Relaxed surfaces of Sc2Ge3 (Immm)

Miller indices refer to the conventional cell with roughly a = 3.9 Å, b = 6.3 Å, c = 7.9 Å. A slab's termination, or an adsorbate's site, needn't be the most stable one. Unless it was free, the lattice is the bulk crystal's, which may come from another functional.

A (011) slab (18 Ge and 12 Sc atoms), relaxed in r2SCAN with the first 12 atoms held:
30
Lattice="5.3735 0 0 2.6334 7.1684 0 0 0 29.6091" pbc="T T F"
Ge 1.322 2.559 12.353
Ge 5.325 6.143 12.353
Sc 3.56 1.361 13.692
Sc 2.19 4.945 13.692
Ge 0.894 0.342 13.833
Ge 4.898 3.926 13.833
Ge 3.437 3.368 15.776
Ge 7.441 6.952 15.776
Sc 6.144 2.349 15.918
Sc 4.774 5.933 15.918
Ge 3.01 1.15 17.256
Ge 7.013 4.735 17.256
Ge 0.737 0.274 8.065
Ge 3.206 5.098 8.669
Ge 4.461 1.928 8.777
Sc 5.866 6.466 8.901
Sc 1.774 2.659 9.039
Ge 1.786 4.827 10.802
Ge 3.225 1.203 10.904
Sc 0.445 0.15 11.036
Sc 4.456 3.772 11.028
Sc 3.879 3.522 18.581
Sc 7.889 7.144 18.573
Ge 5.11 6.091 18.705
Ge 1.175 2.467 18.807
Sc 6.561 4.635 20.57
Sc 2.468 0.828 20.708
Ge 3.874 5.366 20.832
Ge 5.129 2.195 20.94
Ge 7.598 7.02 21.544

A (011) slab (9 Ge and 6 Sc atoms), relaxed in r2SCAN with the first 5 atoms held:
15
Lattice="3.8371 0 0 1.9186 5.0193 0 0 0 28.2706" pbc="T T F"
Ge 1.919 2.148 12.353
Sc 3.837 3.812 13.692
Ge 3.837 0.957 13.833
Ge 1.919 4.413 15.776
Sc 1.919 1.559 15.918
Ge 3.837 0.883 7.782
Ge 3.837 4.755 8.747
Sc 1.919 2.644 8.986
Ge 3.837 3.428 10.884
Sc 3.837 0.509 11.006
Ge 3.837 3.197 17.287
Sc 1.919 4.885 18.571
Ge 1.919 1.923 18.782
Sc 3.837 2.681 20.587
Ge 1.919 0.487 20.844

A (010) slab (15 Ge and 10 Sc atoms), relaxed in r2SCAN:
25
Lattice="3.8371 0 0 0 7.8211 0 0 0 29.9807" pbc="T T F"
Ge 0 0 7.46
Sc 1.919 1.745 8.75
Sc 1.919 6.076 8.75
Ge 0 3.911 8.872
Ge 0 0 9.919
Ge 1.919 3.911 10.572
Ge 1.919 0 11.802
Sc 0 2.139 11.847
Sc 0 5.682 11.847
Ge 1.919 3.911 13.081
Ge 0 0 13.723
Sc 1.919 1.773 14.99
Ge 0 3.911 14.99
Sc 1.919 6.048 14.99
Ge 0 0 16.258
Ge 1.919 3.911 16.9
Sc 0 2.139 18.134
Sc 0 5.682 18.134
Ge 1.919 0 18.179
Ge 1.919 3.911 19.408
Ge 0 0 20.062
Ge 0 3.911 21.109
Sc 1.919 1.745 21.231
Sc 1.919 6.076 21.231
Ge 0 0 22.521

A (121) slab (18 Ge and 12 Sc atoms), relaxed in r2SCAN with the first 10 atoms held:
30
Lattice="5.3735 0 0 -1.0518 7.5641 0 0 0 27.5713" pbc="T T F"
Sc 1.08 4.139 12.097
Ge 1.203 1.259 12.383
Ge 1.948 6.823 12.624
Ge 3.746 4.823 12.865
Sc 3.869 1.944 13.151
Sc -0.29 6.868 14.42
Ge -0.167 3.989 14.706
Ge 1.63 1.988 14.947
Ge 2.376 7.552 15.188
Sc 2.499 4.673 15.475
Ge 2.964 3.487 7.674
Sc 2.937 6.222 7.819
Ge 0.244 6.867 7.965
Ge 4.98 1.234 8.235
Sc 0.302 4.034 8.595
Sc 2.413 1.43 9.607
Ge 3.139 4.232 10.094
Ge 1.404 6.189 10.126
Ge 5.053 2.175 10.59
Sc 4.17 6.831 10.863
Sc 4.782 1.98 16.708
Ge 3.899 6.637 16.981
Ge 2.175 2.623 17.446
Ge 0.44 4.579 17.477
Sc 1.165 7.382 17.964
Sc 3.277 4.778 18.977
Ge 5.024 0.013 19.336
Ge 3.334 1.945 19.606
Sc 0.642 2.59 19.753
Ge 0.615 5.325 19.897

A (110) slab (30 Ge and 20 Sc atoms), relaxed in r2SCAN with the first 24 atoms held:
50
Lattice="5.3735 0 0 0.6365 10.7281 0 0 0 31.2809" pbc="T T F"
Sc 1.08 1.443 12.364
Sc 4.187 4.372 12.364
Sc 1.398 6.807 12.364
Sc 4.506 9.736 12.364
Ge 3.746 1.727 13.353
Ge 4.064 7.091 13.353
Ge 1.948 3.634 14.002
Ge 2.267 8.998 14.002
Ge 5.206 0.177 14.652
Ge 5.525 5.541 14.652
Sc 2.499 0.461 15.64
Sc 5.083 2.897 15.64
Sc 2.817 5.826 15.64
Sc 5.401 8.261 15.64
Ge 2.376 3.181 16.629
Ge 2.694 8.545 16.629
Ge 0.578 5.088 17.279
Ge 0.897 10.452 17.279
Ge 3.836 1.631 17.928
Ge 4.155 6.995 17.928
Sc 1.129 1.915 18.917
Sc 3.713 4.351 18.917
Sc 1.447 7.279 18.917
Sc 4.031 9.715 18.917
Ge 5.113 5.927 7.76
Ge 3.375 8.027 7.946
Ge 2.505 2.809 8.654
Sc 2.548 5.54 9.047
Sc 5.204 3.134 9.071
Sc 3.229 10.662 9.127
Sc 0.613 8.241 9.188
Ge 5.252 0.275 9.58
Ge 5.268 5.765 10.281
Ge 3.377 7.894 10.509
Ge 3.628 1.826 10.884
Ge 1.582 3.994 11.151
Ge 1.708 9.601 11.376
Ge 1.137 4.486 19.905
Ge 1.263 10.093 20.13
Ge 3.954 1.532 20.397
Ge 4.841 6.193 20.772
Ge 2.951 8.321 21
Ge 2.33 3.084 21.701
Sc 2.232 5.846 22.092
Sc 2.378 0.225 22.209
Sc 4.99 3.424 22.154
Sc 5.67 8.546 22.234
Ge 5.078 0.549 22.627
Ge 4.843 6.059 23.334
Ge 3.106 8.159 23.521
